Relaxed structures: P42/mnm MoO2(001) on Fm-3m CaO(100)

1 cell of MoO2(001) on 2 of CaO(100), with [010] along [001]; the film is strained by −2.4% and −2.4% in the plane and +2.9% along its normal. The learned potential PET-MAD placed the film on the substrate, for up to three pairs of terminations. DFT then relaxed up to 6 Å on each side of the interface, with the rest of the substrate held and the rest of the film rigid, and the same atoms of each slab alone.

The interface (16 Ca, 9 Mo and 34 O atoms), relaxed in r2SCAN+rVV10:
59
Lattice="3.3892 3.3892 0 -3.3892 3.3892 0 0 0 43.2" pbc="T T F"
O -0.001 3.386 6.591
Ca -1.694 5.081 6.56
Ca 1.695 5.081 6.56
O -0.001 6.775 6.591
O 1.694 1.694 8.936
Ca -3.388 3.388 8.926
Ca 0.001 3.388 8.926
O 1.694 5.084 8.936
O 0 0 11.318
Ca -1.695 1.695 11.318
Ca 1.695 1.695 11.318
O 0 3.389 11.318
Ca 0 0 13.715
O -1.695 1.695 13.715
O 1.695 1.695 13.715
Ca 0 3.389 13.715
O 0 0 16.111
Ca -1.695 1.695 16.111
Ca 1.695 1.695 16.111
O 0 3.389 16.111
Ca 0 0 18.508
O -1.695 1.695 18.508
O 1.695 1.695 18.508
Ca 0 3.389 18.508
Ca -1.695 1.696 20.884
Ca 1.694 1.717 20.88
O -3.375 3.398 20.913
O -0.015 3.398 20.913
O 1.694 5.038 23.074
Ca -3.342 3.427 23.342
Ca -0.048 3.426 23.342
O 1.695 1.755 23.52
O -0.207 2.181 25.492
O 0.206 5.574 25.492
Mo 1.695 2.098 25.614
Mo -1.695 2.134 26.868
O 1.689 3.601 26.857
O -1.69 4.054 26.884
O -0.209 2.132 28.218
Mo 1.694 2.147 28.192
O 0.209 5.529 28.218
Mo -1.695 2.141 29.493
O 1.689 3.605 29.638
O -1.69 4.069 29.641
O -0.237 2.135 31.014
Mo 1.694 2.141 31.014
O 0.236 5.534 31.012
O 1.683 3.582 32.434
O -1.687 4.085 32.434
Mo -1.695 2.139 32.61
O -0.229 2.121 33.903
Mo 1.694 2.138 33.892
O 0.227 5.539 33.901
O 1.678 3.63 35.188
O -1.68 4.036 35.19
Mo -1.695 2.139 35.277
Mo 1.694 2.138 36.379
O -0.141 2.128 36.668
O 0.139 5.54 36.665

The strained slab of P42/mnm MoO2(001) alone (9 Mo and 18 O atoms), relaxed in r2SCAN+rVV10:
27
Lattice="3.3892 3.3892 0 -3.3892 3.3892 0 0 0 25.6" pbc="T T F"
O -0.149 2.176 7.236
O 0.146 5.572 7.236
Mo 1.693 2.179 7.474
Mo -1.696 2.179 8.637
O 1.685 3.661 8.666
O -1.688 4.087 8.666
O -0.216 2.171 9.961
Mo 1.693 2.179 10.033
O 0.213 5.575 9.961
Mo -1.696 2.179 11.251
O 1.686 3.658 11.396
O -1.69 4.09 11.395
O -0.238 2.173 12.758
Mo 1.693 2.179 12.758
O 0.234 5.572 12.756
O 1.682 3.62 14.178
O -1.688 4.123 14.178
Mo -1.696 2.177 14.354
O -0.23 2.159 15.647
Mo 1.693 2.176 15.636
O 0.226 5.577 15.646
O 1.677 3.668 16.933
O -1.681 4.074 16.934
Mo -1.696 2.177 17.021
Mo 1.693 2.176 18.123
O -0.142 2.166 18.412
O 0.138 5.577 18.41
